Relaxed structures: amorphous Al55Ba35B10 oxide

A learned potential made each cell by melting and quenching, and DFT then relaxed it at 0 K.

A cell of the glass, with its volume free (Al24B4Ba15O57), relaxed in r2SCAN+rVV10:
100
Lattice="11.617 0 0 0 11.617 0 0 0 11.617" pbc="T T T"
Ba 6.393 3.371 0.01
Ba 10.727 8.206 0.211
O 9.925 10.927 0.272
O 10.451 5.579 0.598
Ba 2.671 10.587 0.613
O 3.963 3.914 0.679
O 1.79 2.066 0.971
O 10.644 2.716 1.072
Al 9.943 4.253 1.597
O 1.375 8.575 1.834
Al 0.356 1.996 1.916
O 8.219 4.159 1.912
O 7.638 7.91 1.971
Al 10.224 10.982 1.973
O 6.941 1.642 2.226
Ba 1.355 5.851 2.31
O 0.044 0.278 2.37
O 6.029 10.473 2.734
Ba 4.133 2.299 2.816
O 10.501 9.418 2.893
Al 7.172 0.11 2.986
O 8.845 11.186 3.019
Al 7.771 2.931 3.109
Al 6.672 8.862 3.07
O 10.683 4.739 3.166
Al 0.557 8.911 3.332
O 2.656 0.421 3.431
O 5.202 8.079 3.528
O 0.572 2.428 3.618
Ba 8.317 6.228 3.793
O 3.449 5.907 3.95
Al 1.013 0.53 3.996
O 9.228 2.584 4.037
O 6.449 3.588 4.023
O 0.374 7.407 4.141
Al 10.811 3.372 4.247
Al 9.246 9.827 4.18
O 7.82 8.89 4.487
O 1.048 10.152 4.506
Al 4.677 6.971 4.705
Ba 3.922 10.254 4.653
O 7.239 0.285 4.775
B 2.921 4.948 4.776
O 1.595 5.012 5.144
O 3.735 3.925 5.203
Al 5.543 4.192 5.337
O 5.906 5.912 5.393
O 5.052 1.092 5.5
Al 0.594 6.458 5.536
O 0.214 0.675 5.584
B 6.363 0.717 5.68
O 10 10.158 5.727
O 3.897 7.908 5.937
O 10.71 3.7 6.015
O 10.553 6.069 6.049
Al 0.098 10.583 5.978
Ba 9.361 1.349 6.288
B 10.142 4.852 6.548
O 5.801 3.503 6.91
O 1.299 7.165 6.941
O 6.774 0.85 7.014
Al 5.28 1.875 7.183
Al 2.969 7.509 7.339
O 9.177 4.853 7.512
Ba 7.436 9.851 7.565
O 0.54 10.138 7.582
Ba 2.26 3.939 7.708
O 3.894 1.811 8.135
Ba 6.177 5.798 8.092
Ba 10.704 7.933 8.191
O 3.505 6.119 8.294
O 3.043 9.001 8.384
O 5.92 8.234 8.644
O 8.86 2.346 8.754
Al 1.635 10.044 8.945
O 5.329 10.86 8.896
Al 9.055 4.082 9.11
Al 4.634 9.284 9.212
O 8.845 0.095 9.314
B 8.16 1.314 9.302
O 2.105 11.589 9.614
Al 3.295 1.248 9.665
O 6.923 1.461 9.849
O 10.675 3.908 9.79
O 7.715 4.801 9.94
O 0.042 6.582 9.942
O 2.297 2.678 10.001
O 8.913 8.98 9.972
Al 5.882 0.066 10.348
Ba 11.364 1.45 10.305
O 0.968 9.218 10.317
Ba 2.515 7.063 10.561
Al 8.677 10.559 10.684
Al 11.404 5.118 10.806
O 4.297 8.972 10.903
O 4.459 0.891 10.974
O 7.021 10.673 11.217
Ba 6.733 7.957 11.29
O 1.367 4.756 11.513
Al 2.465 3.382 11.599

A cell of the glass, with its volume free (Al23B5Ba15O57), relaxed in r2SCAN+rVV10:
100
Lattice="11.4537 0 0 0 11.4537 0 0 0 11.4537" pbc="T T T"
Ba 1.124 5.306 0.037
B 7.914 9.302 0.041
Al 4.84 5.386 0.051
O 3.403 6.412 0.051
O 0.038 0.896 0.289
O 8.975 10.028 0.365
B 9.729 3.843 0.626
Al 3.261 7.921 0.921
O 8.722 4.721 0.969
O 7.209 8.613 0.997
Al 6.323 7.101 1.312
O 3.28 0.233 1.453
O 5.858 5.126 1.522
O 10.678 3.356 1.575
O 9.02 1.313 1.783
Al 10.802 1.486 1.773
O 1.741 8.048 1.792
O 4.724 7.747 2.028
Ba 3.993 2.748 2.177
Ba 9.805 8.391 2.15
Al 7.49 4.867 2.263
Ba 5.786 10.502 2.332
O 0.101 5.818 2.464
O 7.565 6.65 2.671
O 1.65 3.199 2.783
Al 0.199 4.101 2.922
Al 8.033 1.866 3.144
Al 1.383 6.858 3.058
O 0.032 0.743 3.242
O 2.831 5.909 3.236
Ba 2.045 10.393 3.185
O 7.846 3.575 3.279
O 6.432 1.226 3.393
Al 4.153 6.966 3.601
O 9.682 10.004 3.924
Al 6.842 7.286 4.249
O 5.492 6.188 4.347
O 6.487 8.974 4.255
O 4.163 11.404 4.321
Al 10.323 0.079 4.391
O 10.855 3.884 4.422
O 9.118 1.435 4.544
O 0.766 7.698 4.493
O 3.344 8.108 4.685
Al 5.332 1.215 4.814
O 4.333 2.653 4.857
Ba 1.833 1.926 5.238
Al 9.678 2.956 5.267
Ba 10.284 6.2 5.555
O 7.884 7.086 5.637
Al 2.048 7.443 5.698
O 8.488 4.061 5.891
O 10.983 11.297 6.048
Ba 8.504 9.666 6.147
Ba 4.643 9.764 6.177
O 6.267 0.723 6.262
Ba 4.348 4.712 6.283
O 1.619 5.835 6.42
O 10.677 2.453 6.626
B 7.693 3.981 6.968
Al 6.883 6.748 7.031
O 2.487 11.424 7.033
O 5.242 7.227 7.104
O 6.844 5.019 7.332
Al 10.448 0.903 7.358
O 2.41 8.012 7.403
O 10.409 8.269 7.419
Al 7.25 1.203 7.614
O 8.824 0.393 7.747
O 7.647 2.903 7.815
O 9.694 5.546 8.146
Al 1.899 6.423 8.089
Ba 0.807 9.859 8.162
O 3.565 2.38 8.306
Al 3.298 0.657 8.378
O 7.549 7.692 8.365
Ba 11.432 3.855 8.48
Al 10.338 7.071 8.669
O 4.709 11.046 8.711
O 2.77 5.091 8.823
O 11.354 1.013 8.922
O 0.552 6.696 9.212
O 6.661 0.84 9.254
Ba 4.885 8.228 9.368
B 8.138 8.143 9.498
Al 3.22 3.532 9.566
B 5.572 0.153 9.666
Ba 7.837 4.895 9.846
O 2.435 0.272 10.006
O 9.271 7.586 10.029
O 7.477 9.184 10.145
O 1.695 2.951 10.341
Al 0.995 1.314 10.361
Ba 9.002 0.772 10.567
O 9.925 3.518 10.773
O 4.424 3.875 10.8
O 6.066 6.6 11.02
O 5.236 11.45 10.981
O 3.436 9.296 11.337
Al 3.507 11.055 11.331

A cell of the glass, with its volume free (Al24B4Ba15O57), relaxed in r2SCAN+rVV10:
100
Lattice="11.5052 0 0 0 11.5052 0 0 0 11.5052" pbc="T T T"
O 7.666 7.717 0.053
O 10.456 9.488 0.086
Al 4.103 2.444 0.285
B 8.294 0.408 0.36
Al 6.716 3.653 0.398
Al 10.883 11.119 0.431
O 10.793 5.722 0.455
O 4.725 7.505 0.492
O 6.181 5.285 0.593
O 4.438 0.784 0.713
Al 6.345 6.972 0.94
Ba 3.358 5.443 0.981
O 8.274 11.321 1.594
Ba 2.021 1.098 1.927
O 3.902 3.124 1.929
O 6.597 2.881 2.009
Ba 9.013 8.783 1.959
O 11.096 0.065 2.121
Al 10.661 5.306 2.137
O 11.401 3.701 2.378
Ba 5.829 11.413 2.539
O 8.985 5.061 2.591
Ba 9.019 2.41 2.653
O 6.875 7.152 2.669
O 2.558 7.914 2.657
O 11.369 6.795 2.948
B 3.197 9.087 3.05
Al 5.243 3.261 3.077
O 2.334 10.224 3.247
O 4.496 9.251 3.27
Al 7.976 6.088 3.493
Al 1.538 6.807 3.541
O 2.27 5.252 3.658
Al 10.971 11.162 3.823
O 5.07 4.826 3.902
O 10.65 9.486 4.209
O 5.149 1.968 4.294
O 9.133 7.201 4.34
O 1.044 0.249 4.461
B 1.946 10.696 4.513
O 9.746 0.597 4.633
Al 10.817 7.782 4.623
Ba 0.813 3.263 4.809
Al 3.593 5.009 4.817
Ba 5.517 7.641 4.931
O 1 7.397 5.091
O 7.548 5.609 5.177
O 8.229 2.826 5.256
O 2.402 10.143 5.634
O 10.597 4.993 5.736
O 3.284 3.564 5.759
O 3.49 6.494 5.813
Al 4.716 2.501 5.917
Al 9.23 6.097 5.898
Al 9.239 1.609 5.975
Al 7.383 4.093 6.087
Ba 8.588 9.892 6.189
Al 1.915 6.865 6.506
O 10.187 7.56 6.474
O 10.596 2.439 6.781
O 5.919 3.522 6.802
O 4.25 1.354 7.138
Al 10.29 4.102 7.242
O 6.295 8.886 7.197
O 8.63 0.626 7.268
O 8.598 4.796 7.314
Al 2.353 9.813 7.326
O 1.501 5.491 7.456
O 1.43 8.307 7.491
O 4.135 9.887 7.686
Al 11.102 8.237 7.878
B 5.256 9.004 8.06
O 10.183 9.677 8.144
Al 4.529 0.096 8.243
O 1.668 10.888 8.49
Ba 10.895 0.499 8.655
Ba 3.388 3.774 8.725
O 10.961 4.303 8.848
Ba 7.354 2.23 8.973
Al 0.639 5.642 8.971
O 6.069 11.497 9.048
O 11.126 7.073 9.164
O 5.191 8.421 9.278
O 3.757 0.36 9.821
Ba 7.808 9.583 9.883
Al 2.277 10.951 10.161
O 1.78 5.45 10.261
Ba 8.842 5.8 10.314
Al 5.405 0.141 10.8
O 5.414 3.018 10.779
O 2.835 9.406 10.779
Al 4.505 8.827 10.904
O 0.906 0.102 11.125
O 2.554 2.811 11.114
O 8.265 3.499 11.115
O 9.552 0.624 11.22
O 7.146 0.732 11.211
Ba 0.082 3.356 11.241
O 5.636 10.039 11.438
Ba 0.82 7.808 11.477

A cell of the glass, with its volume free (Al24B4Ba15O57), relaxed in r2SCAN+rVV10:
100
Lattice="11.5952 0 0 0 11.5952 0 0 0 11.5952" pbc="T T T"
O 3.873 4.811 0.215
O 1.868 11.311 0.324
Al 2.547 5.982 0.369
Ba 7.919 6.559 0.551
O 11.238 10.601 0.699
O 8.592 10.891 0.877
Al 3.305 0.537 1.003
O 3.148 2.256 1.071
O 11.464 7.503 1.167
B 0.79 11.172 1.151
O 5.944 3.213 1.383
Al 4.189 3.586 1.42
Ba 6.098 10.334 1.53
Al 9.968 10.558 1.922
Ba 11.224 4.533 2
O 2.095 5.992 2.036
O 5.249 8.022 1.958
Ba 2.617 8.731 2.068
Al 7.281 3.319 2.534
O 8.238 4.78 2.452
O 3.824 11.401 2.508
O 0.938 11.472 2.477
Al 11.092 7.804 2.842
O 3.973 4.209 3.045
O 10.079 9.219 2.988
O 10.027 0.422 3.083
O 8.276 2.029 3.139
B 5.266 7.256 3.079
B 8.689 0.767 3.278
Al 2.967 5.588 3.45
O 10.251 6.416 3.473
O 0.591 2.513 3.629
O 6.472 6.81 3.582
O 7.807 11.352 3.642
Al 0.205 0.83 3.726
O 4.06 6.958 3.748
Al 7.503 5.496 3.943
O 0.911 7.976 3.98
O 6.604 3.923 4.115
Al 4.174 0.268 4.168
O 5.615 10.734 4.311
Al 4.903 3.589 4.396
O 4.726 1.887 4.473
O 1.542 5.188 4.48
B 6.774 11.371 4.615
Al 0.689 3.643 4.969
O 10.592 4.102 5.11
Al 10.136 5.77 5.079
O 0.375 0.114 5.287
Al 1.219 6.811 5.278
O 8.407 5.713 5.438
O 3.18 11.51 5.544
O 4.331 4.452 5.748
O 7.006 0.42 5.772
Ba 10.807 9.497 5.809
Ba 8.514 2.723 5.962
O 11.232 6.692 6.118
O 2.579 6.791 6.387
O 1.286 3.181 6.501
Al 1.674 11.363 6.458
Ba 4.139 9.099 6.59
Al 3.95 5.715 6.897
Ba 3.799 2.25 7.07
O 1.596 9.732 7.064
O 5.314 6.77 7.258
Ba 7.621 7.455 7.321
O 10.389 1.718 7.445
Al 6.71 0.031 7.491
Al 0.451 2.205 7.714
O 6.783 9.879 7.682
O 1.64 0.892 7.846
O 9.742 10.396 7.858
O 7.893 1.172 8.069
O 5.168 0.386 8.29
Al 9.504 0.46 8.302
Ba 0.929 5.689 8.339
O 3.427 4.913 8.394
O 0.332 3.254 9.108
O 4.676 9.111 9.328
Al 6.35 9.553 9.398
O 0.045 7.651 9.839
Ba 2.216 9.566 9.782
Ba 4.997 6.495 9.949
Al 5.357 0.61 10.035
Ba 9.527 3.409 9.973
O 7.38 8.234 9.961
O 9.656 0.523 10.066
O 5.3 2.346 10.247
Ba 2.568 3.074 10.243
Ba 9.889 9.381 10.156
O 6.833 11.123 10.333
O 7.089 4.675 10.677
Al 8.27 0.398 11.107
Al 6.501 3.141 11.218
O 1.133 5.322 11.169
Al 11.47 6.614 11.234
O 10.036 5.584 11.285
O 2.931 7.549 11.346
O 4.403 11.574 11.356
O 7.834 2.021 11.552

A cell of the glass, with its volume free (Al23B5Ba15O57), relaxed in r2SCAN+rVV10:
100
Lattice="11.3661 0 0 0 11.3661 0 0 0 11.3661" pbc="T T T"
O 6.393 8.917 0.042
O 8.474 7.725 0.129
O 0.666 5.855 0.332
O 3.335 9.097 0.357
Ba 8.805 10.505 0.416
B 7.295 8.132 0.612
O 2.216 0.414 0.776
Ba 3.215 5.757 0.871
Al 0.397 0.244 0.96
Ba 7.918 5.252 0.992
O 11.347 9.88 1.115
O 10.48 1.546 1.174
O 7.801 2.072 1.403
O 2.957 3.201 1.39
O 1.786 7.969 1.834
B 3.04 8.681 1.754
O 7.067 7.809 2.063
Ba 5.451 10.372 2.127
O 4.177 7.935 2.24
Al 9.31 2.394 2.279
O 5.6 5.514 2.259
Ba 5.447 3.013 2.412
B 2.19 3.347 2.538
Al 2.537 0.498 2.575
Al 0.978 9.458 2.602
O 2.8 9.949 2.611
O 9.35 4.095 2.699
Ba 11.338 6.051 2.808
O 0.765 0 2.886
Al 5.544 7.102 2.888
B 8.077 8.432 2.964
O 8.029 9.772 2.975
O 1.659 2.141 3.103
O 2.035 4.537 3.159
O 4.087 0.921 3.263
O 8.905 7.568 3.581
O 9.763 1.572 3.766
Al 0.132 1.305 4.051
O 0.547 8.698 4.123
O 5.724 7.819 4.442
O 5.585 3.887 5.202
Ba 8.418 4.109 5.243
Al 9.415 7.345 5.289
Ba 8.521 11.05 5.273
O 11.275 11.244 5.313
O 10.479 5.977 5.357
Ba 3.429 2.189 5.522
O 0.547 2.303 5.567
Al 0.077 9.494 5.594
Ba 3.023 7.765 5.786
Al 6.424 7.669 6.022
O 7.964 6.848 6.132
O 9.871 8.862 6.05
Al 0.394 0.938 6.65
O 7.938 1.807 6.643
Al 5.041 4.852 6.552
O 6.582 9.304 6.759
O 1.255 9.413 6.849
O 5.364 0.897 6.891
Ba 0.416 4.576 6.931
O 3.28 4.816 6.908
O 5.335 6.576 6.878
O 3.929 9.855 7.285
O 1.93 0.726 7.445
Al 5.509 10.584 7.392
Al 6.408 2.161 7.49
O 10.387 0.767 7.726
Al 2.341 10.393 7.801
O 5.651 3.749 7.864
O 9.526 3.51 7.96
Al 8.893 1.869 8.193
O 2.649 7.261 8.376
Al 3.129 5.611 8.525
Ba 8.629 7.843 8.622
O 7.257 2.155 9.039
O 6.065 10.67 9.079
Al 9.055 4.49 9.331
O 1.83 4.766 9.297
Al 10.563 11.283 9.289
O 7.519 5.353 9.406
O 10.382 5.667 9.402
Ba 4.743 8.212 9.402
Al 5.978 4.468 9.509
O 10.102 9.66 9.507
O 2.193 10.193 9.521
O 4.525 5.483 9.642
O 9.267 1.045 9.867
Ba 2.613 2.355 10.201
B 5.736 11.362 10.215
Al 0.381 4.926 10.299
O 0.231 3.218 10.446
O 0.225 0.596 10.535
Ba 0.699 8.176 10.463
O 4.412 0.142 10.602
Al 10.355 2.132 10.846
O 8.951 3.366 10.755
Al 7.363 2.224 10.912
O 6.067 3.495 10.999
Al 2.964 10.626 10.993
O 6.649 0.535 11.08

A cell of the glass, with its volume free (Al24B4Ba15O57), relaxed in r2SCAN+rVV10:
100
Lattice="11.6007 0 0 0 11.6007 0 0 0 11.6007" pbc="T T T"
O 9.344 2.64 0.045
O 0.865 11.139 0.208
Al 1.873 0.965 0.293
O 3.473 9.232 0.506
Al 1.982 8.31 0.766
Al 4.199 10.788 0.85
O 10.205 9.218 0.959
O 0.889 2.195 1.11
Ba 5.928 1.723 1.23
O 8.229 0.412 1.278
O 3.283 0.66 1.297
Al 11.552 10.239 1.387
O 10.056 4.998 1.478
Al 9.283 3.458 1.636
O 2.254 6.765 1.558
Ba 2.616 4.391 2.004
O 1.09 9.125 2.116
O 7.652 3.403 2.209
O 5.266 10.704 2.238
O 5.994 7.222 2.306
Ba 7.512 9.382 2.264
Al 0.028 1.556 2.452
O 10.89 11.498 2.517
Al 9.202 0.621 2.69
O 10.021 2.237 2.746
O 5.106 4.253 2.763
Ba 11.254 6.911 2.855
Ba 3.786 8.555 3.162
Al 5.563 5.918 3.33
Al 6.59 3.626 3.543
O 1.048 1.669 3.821
O 8.269 0.018 3.996
Ba 3.659 1.039 4.041
O 6.211 2.082 4.281
O 6.908 5.199 4.307
O 0.957 4.588 4.384
O 9.911 8.701 4.427
O 4.417 6.361 4.584
O 2.861 10.471 4.736
Al 0.867 2.887 5.032
Al 7.169 0.829 5.051
B 8.85 8.163 5.059
O 7.587 8.791 5.07
Ba 0.23 10.532 5.091
O 1.145 6.836 5.339
B 1.258 5.463 5.424
O 8.925 6.89 5.646
Al 7.666 5.691 5.79
O 10.956 2.656 5.941
O 4.834 8.722 5.938
O 6.014 11.273 5.95
O 2.288 2.503 5.978
Al 4.686 6.92 6.191
Al 6.453 9.434 6.208
Al 3.386 9.811 6.233
O 8.418 4.221 6.286
O 8.097 1.462 6.351
Al 9.239 2.73 6.456
O 1.521 4.975 6.674
O 6.278 6.276 6.867
O 1.914 9.166 6.89
Al 1.761 7.414 6.973
B 5.292 11.532 7.206
O 3.395 6.876 7.312
Al 2.222 3.499 7.404
O 4.085 10.948 7.372
O 11.405 0.229 7.457
Ba 10.432 5.512 7.639
Al 11.31 1.943 7.654
O 6.921 9.498 7.839
O 5.812 0.745 8.146
O 9.715 2.565 8.174
Ba 8.856 11.184 8.182
B 6.653 6.225 8.313
O 0.727 7.128 8.32
O 0.834 3.028 8.38
Ba 6.815 3.257 8.472
O 3.554 3.659 8.48
O 7.901 5.774 8.561
O 5.712 6.413 9.25
Ba 1.256 10.613 9.254
O 10.491 8.981 9.612
Ba 3.141 6.159 9.826
Al 11.52 7.582 9.826
Al 5.678 0.834 9.921
Al 3.333 2.827 10.046
Ba 5.769 8.925 9.968
O 7.366 1.175 10.227
O 10.633 6.118 10.175
O 2.324 1.386 10.261
O 5.013 2.383 10.374
O 9.668 11.319 10.601
Ba 11.549 3.738 10.782
O 1.29 8.073 10.794
Al 9.533 9.585 10.973
O 5.079 11.207 10.961
O 2.687 4.064 11.109
O 7.949 8.828 11.114
Al 8.752 1.016 11.295
Ba 8.392 6.261 11.302
